Relaxed structures: Im-3m Na(110) on P42/n Nb3Si(110)

12 cells of Na(110) on 2 of Nb3Si(110), with [1-12] along [001]; the film is strained by +1.3% and −0.4% in the plane and −0.3% along its normal. The learned potential PET-MAD placed the film on the substrate, for up to three pairs of terminations. DFT then relaxed up to 6 Å on each side of the interface, with the rest of the substrate held and the rest of the film rigid, and the same atoms of each slab alone.

The interface (Na48Nb96Si32), relaxed in r2SCAN+rVV10:
176
Lattice="10.3842 0 0 0 14.4341 0 0 0 38.4" pbc="T T F"
Nb 0.123 3.863 7.283
Nb 5.315 3.863 7.283
Nb 2.473 11.079 7.282
Nb 7.665 11.079 7.282
Si 1.496 1.693 7.429
Si 6.688 1.693 7.429
Si 1.108 8.906 7.43
Si 6.3 8.906 7.43
Nb 4.086 1.299 7.458
Nb 9.278 1.299 7.458
Nb 3.71 8.514 7.453
Nb 8.902 8.514 7.453
Nb 1.39 6.331 7.689
Nb 6.582 6.331 7.689
Nb 1.211 13.554 7.696
Nb 6.403 13.554 7.696
Si 3.999 5.987 7.989
Si 9.191 5.987 7.989
Si 3.793 13.201 7.99
Si 8.986 13.201 7.99
Nb 2.742 3.718 8.602
Nb 7.934 3.718 8.602
Nb 5.059 10.935 8.603
Nb 10.251 10.935 8.603
Nb 2.709 0.726 9.748
Nb 7.901 0.726 9.748
Nb 5.08 7.944 9.748
Nb 10.272 7.944 9.748
Nb 0.21 2.287 9.848
Nb 5.403 2.287 9.848
Nb 2.39 9.506 9.847
Nb 7.582 9.506 9.847
Nb 0.13 4.952 10.051
Nb 5.322 4.952 10.051
Nb 2.647 6.508 10.144
Nb 7.839 6.508 10.144
Nb 2.467 12.169 10.052
Nb 7.659 12.169 10.052
Nb 5.142 13.725 10.147
Nb 10.334 13.725 10.147
Nb 2.77 3.521 11.288
Nb 7.962 3.521 11.288
Nb 5.018 10.739 11.287
Nb 10.21 10.739 11.287
Si 4.048 1.281 11.876
Si 9.241 1.281 11.876
Si 3.74 8.498 11.876
Si 8.932 8.498 11.876
Si 1.452 5.53 12.282
Si 6.645 5.53 12.282
Si 1.144 12.748 12.282
Si 6.336 12.748 12.282
Nb 1.42 0.936 12.392
Nb 6.612 0.936 12.392
Nb 1.176 8.153 12.392
Nb 6.369 8.153 12.392
Nb 4.016 6.046 12.627
Nb 9.208 6.046 12.627
Nb 3.773 13.264 12.627
Nb 8.965 13.264 12.627
Nb 0.075 3.438 12.868
Nb 5.267 3.438 12.868
Nb 2.521 10.655 12.868
Nb 7.713 10.655 12.868
Nb 2.521 3.779 14.258
Nb 7.713 3.779 14.258
Nb 0.075 10.996 14.258
Nb 5.267 10.996 14.258
Nb 3.773 1.171 14.499
Nb 8.965 1.171 14.499
Nb 4.016 8.388 14.499
Nb 9.208 8.388 14.499
Nb 1.176 6.281 14.733
Nb 6.369 6.281 14.733
Nb 1.42 13.498 14.733
Nb 6.612 13.498 14.733
Si 1.144 1.687 14.844
Si 6.336 1.687 14.844
Si 1.452 8.904 14.844
Si 6.645 8.904 14.844
Si 3.722 5.923 15.261
Si 8.92 5.925 15.26
Si 4.059 13.143 15.26
Si 9.259 13.14 15.262
Nb 5.004 3.689 15.83
Nb 10.201 3.692 15.833
Nb 2.778 10.91 15.834
Nb 7.976 10.907 15.829
Nb 5.115 0.697 16.998
Nb 10.312 0.703 16.989
Nb 2.667 7.919 16.989
Nb 7.867 7.915 16.993
Nb 2.454 2.241 17.082
Nb 7.639 2.246 17.071
Nb 0.144 9.461 17.082
Nb 5.337 9.464 17.067
Nb 2.349 4.925 17.282
Nb 7.55 4.92 17.266
Nb 0.246 12.146 17.286
Nb 5.43 12.137 17.265
Nb 5.066 6.476 17.367
Nb 10.258 6.471 17.384
Nb 2.723 13.687 17.387
Nb 7.914 13.696 17.369
Nb 5.021 3.451 18.528
Nb 10.216 3.479 18.538
Nb 2.761 10.697 18.542
Nb 7.962 10.672 18.526
Si 3.771 1.214 19.21
Si 8.958 1.226 19.171
Si 4.02 8.444 19.168
Si 9.209 8.433 19.205
Nb 1.153 0.862 19.439
Nb 1.441 8.082 19.447
Nb 6.613 8.058 19.443
Nb 6.368 0.847 19.459
Si 6.236 5.497 19.65
Si 6.744 12.717 19.647
Si 1.054 5.518 19.726
Nb 3.667 5.918 19.683
Nb 8.846 5.917 19.699
Si 1.542 12.734 19.74
Nb 4.134 13.132 19.7
Nb 9.313 13.138 19.694
Nb 2.449 3.36 19.805
Nb 7.64 3.368 19.8
Nb 0.143 10.578 19.81
Nb 5.339 10.588 19.791
Na 7.834 10.05 21.845
Na 5.088 2.895 21.874
Na 10.262 3.651 21.907
Na 2.73 10.837 21.927
Na 8.497 0.976 22.143
Na 4.547 8.148 22.11
Na 2.623 0.415 22.232
Na 10.29 7.738 22.236
Na 6.986 5.791 22.45
Na 6.044 13.078 22.446
Na 2.558 5.4 22.616
Na 10.291 12.46 22.684
Na 1.323 2.375 25.078
Na 8.152 3.5 25.07
Na 1.226 9.589 25.107
Na 4.852 1.01 25.225
Na 4.591 11.75 25.212
Na 4.694 4.671 25.348
Na 8.125 10.774 25.323
Na 8.142 7.228 25.355
Na 4.681 8.22 25.438
Na 8.279 14.279 25.435
Na 1.083 6 25.538
Na 1.41 13.248 25.542
Na 9.908 1.105 28.277
Na 6.447 2.308 28.277
Na 2.985 3.511 28.277
Na 9.908 4.714 28.277
Na 6.447 5.917 28.277
Na 2.985 7.12 28.277
Na 9.908 8.322 28.277
Na 6.447 9.525 28.277
Na 2.985 10.728 28.277
Na 9.908 11.931 28.277
Na 6.447 13.134 28.277
Na 2.985 14.337 28.277
Na 4.716 1.109 31.224
Na 1.255 2.312 31.224
Na 8.178 3.515 31.224
Na 4.716 4.718 31.224
Na 1.255 5.921 31.224
Na 8.178 7.124 31.224
Na 4.716 8.326 31.224
Na 1.255 9.529 31.224
Na 8.178 10.732 31.224
Na 4.716 11.935 31.224
Na 1.255 13.138 31.224
Na 8.178 14.341 31.224

The strained slab of Im-3m Na(110) alone (Na48), relaxed in r2SCAN+rVV10:
48
Lattice="10.3842 0 0 0 14.4341 0 0 0 22.4" pbc="T T F"
Na 9.907 1.112 6.779
Na 6.446 2.315 6.779
Na 2.984 3.518 6.779
Na 9.907 4.721 6.779
Na 6.446 5.924 6.779
Na 2.984 7.127 6.779
Na 9.907 8.329 6.779
Na 6.446 9.532 6.779
Na 2.984 10.735 6.779
Na 9.907 11.938 6.779
Na 6.446 13.141 6.779
Na 2.984 14.344 6.779
Na 4.715 1.112 9.728
Na 1.253 2.315 9.728
Na 8.176 3.518 9.728
Na 4.715 4.721 9.728
Na 1.253 5.924 9.728
Na 8.176 7.127 9.728
Na 4.715 8.329 9.728
Na 1.253 9.532 9.728
Na 8.176 10.735 9.728
Na 4.715 11.938 9.728
Na 1.253 13.141 9.728
Na 8.176 14.344 9.728
Na 9.908 1.107 12.674
Na 6.447 2.31 12.674
Na 2.985 3.513 12.674
Na 9.908 4.715 12.674
Na 6.447 5.918 12.674
Na 2.985 7.121 12.674
Na 9.908 8.324 12.674
Na 6.447 9.527 12.674
Na 2.985 10.73 12.674
Na 9.908 11.932 12.674
Na 6.447 13.135 12.674
Na 2.985 14.338 12.674
Na 4.716 1.111 15.621
Na 1.255 2.314 15.621
Na 8.178 3.517 15.621
Na 4.716 4.72 15.621
Na 1.255 5.922 15.621
Na 8.178 7.125 15.621
Na 4.716 8.328 15.621
Na 1.255 9.531 15.621
Na 8.178 10.734 15.621
Na 4.716 11.937 15.621
Na 1.255 13.139 15.621
Na 8.178 14.342 15.621

The interface (Na48Nb96Si32), relaxed in r2SCAN+rVV10:
176
Lattice="10.3842 0 0 0 14.4341 0 0 0 38.4" pbc="T T F"
Si 3.64 1.236 7.117
Si 8.832 1.236 7.117
Nb 5 3.412 7.102
Nb 10.193 3.412 7.102
Si 4.149 8.454 7.116
Si 9.341 8.454 7.116
Nb 2.789 10.631 7.102
Nb 7.981 10.631 7.102
Si 1.365 5.521 7.567
Si 6.557 5.521 7.567
Si 1.234 12.738 7.562
Si 6.426 12.738 7.562
Nb 1.09 0.948 7.798
Nb 6.283 0.948 7.798
Nb 1.505 8.165 7.796
Nb 6.697 8.165 7.796
Nb 4 6.043 7.99
Nb 9.193 6.043 7.99
Nb 3.792 13.261 7.99
Nb 8.984 13.261 7.99
Nb 2.588 3.42 8.4
Nb 7.78 3.42 8.4
Nb 0.012 10.638 8.399
Nb 5.204 10.638 8.399
Nb 0.143 3.821 9.732
Nb 5.335 3.821 9.732
Nb 2.453 11.036 9.731
Nb 7.645 11.036 9.731
Nb 4.038 1.193 9.782
Nb 9.23 1.193 9.782
Nb 3.752 8.41 9.781
Nb 8.944 8.41 9.781
Nb 1.434 6.336 10.097
Nb 6.626 6.336 10.097
Nb 1.167 13.556 10.094
Nb 6.36 13.556 10.094
Si 1.484 1.692 10.242
Si 6.676 1.692 10.242
Si 1.113 8.907 10.242
Si 6.305 8.907 10.242
Si 4.052 5.963 10.61
Si 9.244 5.963 10.61
Si 3.739 13.178 10.609
Si 8.931 13.178 10.609
Nb 2.794 3.7 11.29
Nb 7.986 3.7 11.29
Nb 4.995 10.915 11.29
Nb 10.188 10.915 11.29
Nb 2.671 0.695 12.38
Nb 7.863 0.695 12.38
Nb 5.117 7.912 12.38
Nb 10.309 7.912 12.38
Nb 0.172 2.298 12.462
Nb 5.364 2.298 12.462
Nb 2.424 9.515 12.462
Nb 7.616 9.515 12.462
Nb 0.172 4.919 12.639
Nb 5.364 4.919 12.639
Nb 2.424 12.136 12.639
Nb 7.616 12.136 12.639
Nb 2.671 6.522 12.721
Nb 7.863 6.522 12.721
Nb 5.117 13.739 12.721
Nb 10.309 13.739 12.721
Nb 2.768 3.52 13.861
Nb 7.961 3.52 13.861
Nb 5.02 10.737 13.861
Nb 10.212 10.737 13.861
Si 4.048 1.281 14.472
Si 9.241 1.281 14.472
Si 3.74 8.498 14.472
Si 8.932 8.498 14.472
Si 1.452 5.53 14.878
Si 6.645 5.53 14.878
Si 1.144 12.748 14.878
Si 6.336 12.748 14.878
Nb 6.376 8.153 15.045
Nb 1.413 0.943 15.058
Nb 6.601 0.948 15.067
Nb 1.188 8.159 15.064
Nb 4.013 6.062 15.191
Nb 9.208 6.055 15.191
Nb 3.772 13.28 15.176
Nb 8.965 13.278 15.192
Nb 0.073 3.443 15.527
Nb 2.522 10.663 15.537
Nb 7.719 10.662 15.514
Nb 5.26 3.451 15.553
Nb 2.576 3.706 16.85
Nb 5.214 10.925 16.829
Nb 7.762 3.719 16.871
Nb 0.026 10.929 16.855
Nb 3.797 1.14 17.129
Nb 8.983 1.155 17.124
Nb 3.988 8.349 17.123
Nb 9.197 8.362 17.114
Nb 1.315 6.203 17.308
Nb 6.502 6.206 17.304
Nb 1.291 13.417 17.309
Nb 6.489 13.429 17.294
Si 6.613 8.854 17.53
Si 1.176 1.626 17.56
Si 6.368 1.643 17.587
Si 1.422 8.845 17.582
Si 3.927 5.799 17.789
Si 9.108 5.828 17.785
Si 3.875 13.027 17.755
Si 9.077 13.053 17.786
Nb 10.308 3.642 18.703
Nb 2.667 10.864 18.712
Nb 7.884 10.856 18.677
Nb 5.111 3.629 18.799
Nb 5.093 0.465 19.6
Nb 10.263 0.545 19.611
Nb 2.728 7.732 19.627
Nb 7.901 7.784 19.568
Nb 5.27 9.677 19.632
Nb 2.529 2.422 19.662
Nb 7.725 2.454 19.712
Nb 2.497 4.85 19.718
Nb 7.714 4.875 19.734
Nb 0.117 6.919 19.702
Nb 5.321 6.992 19.671
Nb 0.04 9.65 19.68
Nb 0.085 12.091 19.728
Nb 5.279 12.063 19.681
Nb 2.517 14.135 19.693
Nb 7.663 14.155 19.683
Na 0.322 3.525 21.942
Na 2.34 10.724 21.917
Na 7.982 11.051 21.91
Na 4.609 5.233 22.244
Na 4.565 2.09 22.306
Na 8.45 7.361 22.647
Na 8.075 0.488 22.74
Na 1.576 7.014 22.696
Na 5.059 8.678 22.718
Na 4.832 13.073 22.7
Na 1.215 14.338 22.671
Na 7.669 3.986 22.931
Na 2.897 4.11 25.348
Na 9.969 12.581 25.449
Na 10.094 9.018 25.499
Na 9.909 1.825 25.65
Na 9.921 5.423 25.64
Na 6.432 6.417 25.62
Na 6.597 10.1 25.621
Na 3.097 11.319 25.602
Na 3.083 0.513 25.697
Na 6.306 2.79 25.765
Na 3.121 7.709 25.794
Na 6.533 13.684 25.795
Na 8.229 0.503 28.607
Na 4.767 1.706 28.607
Na 1.306 2.909 28.607
Na 8.229 4.112 28.607
Na 4.767 5.315 28.607
Na 1.306 6.518 28.607
Na 8.229 7.721 28.607
Na 4.767 8.923 28.607
Na 1.306 10.126 28.607
Na 8.229 11.329 28.607
Na 4.767 12.532 28.607
Na 1.306 13.735 28.607
Na 3.037 0.507 31.553
Na 9.96 1.71 31.553
Na 6.498 2.913 31.553
Na 3.037 4.116 31.553
Na 9.96 5.319 31.553
Na 6.498 6.522 31.553
Na 3.037 7.725 31.553
Na 9.96 8.927 31.553
Na 6.498 10.13 31.553
Na 3.037 11.333 31.553
Na 9.96 12.536 31.553
Na 6.498 13.739 31.553

The interface (Na48Nb96Si32), relaxed in r2SCAN+rVV10:
176
Lattice="10.3842 0 0 0 14.4341 0 0 0 38.4" pbc="T T F"
Nb 2.6 0.863 7.285
Nb 7.793 0.863 7.285
Nb 5.186 8.086 7.281
Nb 10.378 8.086 7.281
Nb 0.087 2.434 7.361
Nb 5.279 2.434 7.361
Nb 2.512 9.65 7.359
Nb 7.705 9.65 7.359
Nb 0.025 4.917 7.55
Nb 5.217 4.917 7.55
Nb 2.568 12.13 7.547
Nb 7.76 12.13 7.547
Nb 2.709 6.767 7.601
Nb 7.902 6.767 7.601
Nb 5.082 13.981 7.6
Nb 10.274 13.981 7.6
Nb 2.697 3.592 8.408
Nb 7.889 3.592 8.408
Nb 5.097 10.808 8.406
Nb 10.289 10.808 8.406
Si 3.975 1.426 9.324
Si 9.167 1.426 9.324
Si 3.818 8.645 9.325
Si 9.01 8.645 9.325
Si 1.475 5.557 9.63
Si 6.667 5.557 9.63
Si 1.125 12.776 9.629
Si 6.318 12.776 9.629
Nb 1.386 0.982 9.733
Nb 6.578 0.982 9.733
Nb 1.214 8.199 9.733
Nb 6.406 8.199 9.733
Nb 4.025 6.144 9.926
Nb 9.217 6.144 9.926
Nb 3.769 13.36 9.925
Nb 8.961 13.36 9.925
Nb 0.043 3.501 10.252
Nb 5.235 3.501 10.252
Nb 2.552 10.717 10.252
Nb 7.744 10.717 10.252
Nb 2.533 3.777 11.563
Nb 7.725 3.777 11.563
Nb 0.064 10.994 11.565
Nb 5.256 10.994 11.565
Nb 3.772 1.168 11.9
Nb 8.964 1.168 11.9
Nb 4.019 8.384 11.902
Nb 9.211 8.384 11.902
Nb 1.176 6.281 12.078
Nb 6.369 6.281 12.078
Nb 1.42 13.498 12.078
Nb 6.612 13.498 12.078
Si 1.144 1.687 12.189
Si 6.336 1.687 12.189
Si 1.452 8.904 12.189
Si 6.645 8.904 12.189
Si 3.74 5.936 12.594
Si 8.932 5.936 12.594
Si 4.048 13.153 12.594
Si 9.241 13.153 12.594
Nb 5.02 3.697 13.205
Nb 10.212 3.697 13.205
Nb 2.768 10.914 13.205
Nb 7.961 10.914 13.205
Nb 5.117 0.695 14.346
Nb 10.309 0.695 14.346
Nb 2.671 7.912 14.346
Nb 7.863 7.912 14.346
Nb 2.424 2.298 14.428
Nb 7.616 2.298 14.428
Nb 0.172 9.515 14.428
Nb 5.364 9.515 14.428
Nb 2.424 4.919 14.604
Nb 7.616 4.919 14.604
Nb 0.172 12.136 14.604
Nb 5.364 12.136 14.604
Nb 5.117 6.522 14.686
Nb 10.309 6.522 14.686
Nb 2.671 13.739 14.686
Nb 7.863 13.739 14.686
Nb 4.988 3.517 15.792
Nb 10.174 3.511 15.778
Nb 2.808 10.729 15.781
Nb 7.992 10.733 15.794
Si 3.724 1.256 16.427
Si 8.917 1.258 16.448
Si 4.065 8.476 16.447
Si 9.257 8.473 16.425
Si 1.099 5.518 16.805
Si 6.297 5.527 16.846
Si 1.497 12.734 16.808
Si 6.683 12.743 16.847
Nb 1.163 0.89 16.958
Nb 6.345 0.888 16.962
Nb 1.434 8.108 16.956
Nb 6.636 8.108 16.966
Nb 2.459 3.399 17.327
Nb 7.646 3.394 17.337
Nb 3.735 6.045 17.274
Nb 8.93 6.042 17.276
Nb 0.137 10.616 17.328
Nb 5.334 10.613 17.345
Nb 4.051 13.26 17.277
Nb 9.245 13.26 17.278
Nb 0.022 3.779 18.668
Nb 5.199 3.799 18.702
Nb 2.573 11 18.68
Nb 7.78 11.016 18.708
Nb 3.822 1.184 19.012
Nb 9.161 8.4 19.006
Nb 9.025 1.205 19.065
Nb 3.955 8.427 19.062
Nb 1.484 6.249 19.203
Nb 1.111 13.465 19.208
Nb 6.684 6.253 19.303
Nb 6.298 13.468 19.304
Si 1.286 1.699 19.505
Si 6.442 1.706 19.488
Si 1.311 8.915 19.503
Si 6.538 8.925 19.496
Nb 2.747 3.814 19.972
Nb 7.944 3.783 19.965
Si 4.102 6.004 19.965
Si 9.344 5.959 19.974
Nb 5.039 11.004 19.984
Nb 10.231 11.023 19.972
Si 3.637 13.181 19.975
Si 8.876 13.216 19.975
Na 0.259 3.215 21.955
Na 5.322 4.303 22.034
Na 8.962 8.442 22.049
Na 2.326 10.383 21.992
Na 7.664 0.914 22.148
Na 3.856 1.359 22.095
Na 5.267 8.129 22.145
Na 7.722 11.507 22.101
Na 1.858 6.638 22.244
Na 0.69 13.927 22.238
Na 8.299 5.354 22.77
Na 4.682 12.713 22.758
Na 2.977 4.109 24.765
Na 9.875 1.8 25.219
Na 6.467 2.983 25.19
Na 10.036 9.018 25.207
Na 6.398 10.194 25.165
Na 9.833 12.545 25.166
Na 3.103 7.802 25.347
Na 2.92 0.554 25.362
Na 6.511 6.625 25.37
Na 2.899 11.411 25.422
Na 6.494 13.883 25.4
Na 10.169 5.46 25.476
Na 8.213 0.596 28.232
Na 4.751 1.798 28.232
Na 1.29 3.001 28.232
Na 8.213 4.204 28.232
Na 4.751 5.407 28.232
Na 1.29 6.61 28.232
Na 8.213 7.813 28.232
Na 4.751 9.015 28.232
Na 1.29 10.218 28.232
Na 8.213 11.421 28.232
Na 4.751 12.624 28.232
Na 1.29 13.827 28.232
Na 3.021 0.6 31.179
Na 9.944 1.802 31.179
Na 6.482 3.005 31.179
Na 3.021 4.208 31.179
Na 9.944 5.411 31.179
Na 6.482 6.614 31.179
Na 3.021 7.817 31.179
Na 9.944 9.02 31.179
Na 6.482 10.222 31.179
Na 3.021 11.425 31.179
Na 9.944 12.628 31.179
Na 6.482 13.831 31.179
